Relaxed surfaces of HgMgTe2 (I-42d)

Miller indices refer to the conventional cell with roughly a = 6.5 Å, c = 13.0 Å. A slab's termination, or an adsorbate's site, needn't be the most stable one. Unless it was free, the lattice is the bulk crystal's, which may come from another functional.

A (110) slab (10 Hg, 10 Mg and 20 Te atoms), relaxed in r2SCAN+rVV10 with the first 16 atoms held:
40
Lattice="7.9578 0 0 -2.7081 7.4828 0 0 0 34.95" pbc="T T F"
Mg 0 0 14.047
Hg 2.625 3.741 14.047
Te 2.622 6.573 14.015
Te -0.039 2.78 14.079
Hg 3.979 0 16.332
Mg -1.354 3.741 16.332
Te -1.393 6.521 16.301
Te 3.976 2.832 16.364
Hg 0 0 18.618
Te -0.003 2.832 18.586
Mg 2.625 3.741 18.618
Te 2.586 6.521 18.649
Mg 3.979 0 20.903
Te 3.94 2.78 20.871
Hg -1.354 3.741 20.903
Te -1.357 6.573 20.934
Te -1.489 6.61 6.914
Te 3.814 2.953 6.998
Hg 3.567 0.321 7.801
Mg 6.211 4.011 7.773
Hg -2.657 7.422 9.305
Mg 2.605 3.748 9.354
Te -0.011 2.797 9.496
Te 2.594 6.535 9.563
Te 3.897 2.812 11.682
Mg 3.958 0.025 11.8
Hg 6.569 3.768 11.804
Te -1.386 6.598 11.755
Hg 2.59 3.768 23.146
Mg 7.937 0.025 23.15
Te 2.593 6.598 23.195
Te -0.082 2.812 23.268
Te -1.385 6.535 25.387
Te 3.968 2.797 25.454
Mg 6.584 3.748 25.596
Hg 1.322 7.422 25.645
Hg 7.546 0.321 27.149
Mg 2.232 4.011 27.177
Te -0.165 2.953 27.952
Te 2.49 6.61 28.036

A (102) slab (16 Hg, 16 Mg and 32 Te atoms), relaxed in r2SCAN+rVV10 with the first 18 atoms held:
64
Lattice="6.4634 0 0 0 18.3537 0 0 0 30.4427" pbc="T T F"
Te 4.848 6.887 11.812
Te 1.616 4.674 14.042
Te 1.571 0.054 14.074
Hg 3.232 2.348 14.074
Mg 3.232 6.937 14.074
Te 1.661 9.231 14.074
Mg 3.232 11.525 14.074
Te 1.616 13.788 14.106
Hg 3.232 16.114 14.074
Te 4.848 11.575 16.337
Mg 0 0.072 16.368
Te 4.848 2.335 16.4
Hg 0 4.661 16.368
Te 4.803 6.955 16.368
Hg 0 9.249 16.368
Mg 0 13.837 16.368
Te 4.892 16.132 16.368
Te 1.616 0.122 18.631
Te 4.716 2.296 6.914
Te 4.722 6.87 6.938
Te 4.669 11.434 7.018
Te 4.648 16.062 6.983
Mg 5.991 4.581 7.74
Mg 5.98 9.156 7.768
Hg 5.929 13.762 7.83
Hg 5.98 18.332 7.816
Hg 3.322 2.35 9.325
Hg 3.369 6.879 9.378
Mg 3.221 11.474 9.369
Mg 3.212 16.085 9.357
Te 1.593 4.618 9.535
Te 1.641 9.181 9.492
Te 1.661 13.779 9.539
Te 1.646 0.028 9.585
Te 4.861 2.328 11.747
Te 4.756 11.509 11.738
Te 4.796 16.13 11.699
Mg 6.438 0.03 11.811
Mg 6.456 4.608 11.809
Hg 6.455 9.244 11.802
Hg 6.419 13.812 11.824
Mg 3.224 2.401 18.634
Mg 3.207 6.979 18.632
Hg 3.187 11.551 18.619
Hg 3.223 16.119 18.641
Te 1.629 4.681 18.696
Te 1.564 9.232 18.744
Te 1.524 13.854 18.705
Te 4.825 2.391 20.908
Te 4.878 6.981 20.858
Te 4.893 11.584 20.904
Te 4.873 16.182 20.951
Hg 0.137 0.13 21.065
Hg 0.091 4.659 21.118
Mg 6.444 9.277 21.086
Mg 6.453 13.889 21.073
Hg 2.748 7.03 22.626
Hg 2.697 11.6 22.613
Mg 2.759 2.428 22.703
Mg 2.749 16.206 22.674
Te 1.437 13.929 23.425
Te 1.49 0.139 23.505
Te 1.484 4.713 23.529
Te 1.417 9.301 23.46
